Relaxed crystal structures

LaCu3Fe4O12 (Im-3), relaxed in r2SCAN:
{"group": "Im-3", "cell": {"a": 7.343}, "sites": [["La", "2a", 0, 0, 0], ["Cu", "6b", 0, 0.5, 0.5], ["Fe", "8c", 0.25, 0.25, 0.25], ["O", "24g", 0, 0.1785, 0.3055]]}

CdMn7O12 (Im-3), relaxed in r2SCAN:
{"group": "Im-3", "cell": {"a": 7.356}, "sites": [["Cd", "2a", 0, 0, 0], ["Mn", "6b", 0, 0.5, 0.5], ["Mn", "8c", 0.25, 0.25, 0.25], ["O", "24g", 0, 0.1785, 0.3097]]}

CaCu3Pt4O12 (Im-3), relaxed in r2SCAN:
{"group": "Im-3", "cell": {"a": 7.503}, "sites": [["Ca", "2a", 0, 0, 0], ["Cu", "6b", 0, 0.5, 0.5], ["Pt", "8c", 0.25, 0.25, 0.25], ["O", "24g", 0, 0.1687, 0.3062]]}

CaCo3V4O12 (Im-3), relaxed in r2SCAN:
{"group": "Im-3", "cell": {"a": 7.323}, "sites": [["Ca", "2a", 0, 0, 0], ["Co", "6b", 0, 0.5, 0.5], ["V", "8c", 0.25, 0.25, 0.25], ["O", "24g", 0, 0.1846, 0.3012]]}

LaCu3Ru4O12 (Im-3), relaxed in r2SCAN:
{"group": "Im-3", "cell": {"a": 7.471}, "sites": [["La", "2a", 0, 0, 0], ["Cu", "6b", 0, 0.5, 0.5], ["Ru", "8c", 0.25, 0.25, 0.25], ["O", "24g", 0, 0.1727, 0.3084]]}

PbMn7O12 (Im-3), relaxed in r2SCAN:
{"group": "Im-3", "cell": {"a": 7.417}, "sites": [["Pb", "2a", 0, 0, 0], ["Mn", "6b", 0, 0.5, 0.5], ["Mn", "8c", 0.25, 0.25, 0.25], ["O", "24g", 0, 0.1813, 0.3141]]}

PrCu3Mn4O12 (Im-3), relaxed in r2SCAN:
{"group": "Im-3", "cell": {"a": 7.283}, "sites": [["Pr", "2a", 0, 0, 0], ["Cu", "6b", 0, 0.5, 0.5], ["Mn", "8c", 0.25, 0.25, 0.25], ["O", "24g", 0, 0.1809, 0.3017]]}

DyCu3Mn4O12 (Im-3), relaxed in r2SCAN:
{"group": "Im-3", "cell": {"a": 7.23}, "sites": [["Dy", "2a", 0, 0, 0], ["Cu", "6b", 0, 0.5, 0.5], ["Mn", "8c", 0.25, 0.25, 0.25], ["O", "24g", 0, 0.1778, 0.2977]]}

TmCu3Fe4O12 (Im-3), relaxed in r2SCAN:
{"group": "Im-3", "cell": {"a": 7.264}, "sites": [["Tm", "2a", 0, 0, 0], ["Cu", "6b", 0, 0.5, 0.5], ["Fe", "8c", 0.25, 0.25, 0.25], ["O", "24g", 0, 0.1742, 0.2996]]}

YCu3Ru4O12 (Im-3), relaxed in r2SCAN:
{"group": "Im-3", "cell": {"a": 7.427}, "sites": [["Y", "2a", 0, 0, 0], ["Cu", "6b", 0, 0.5, 0.5], ["Ru", "8c", 0.25, 0.25, 0.25], ["O", "24g", 0, 0.1688, 0.3032]]}
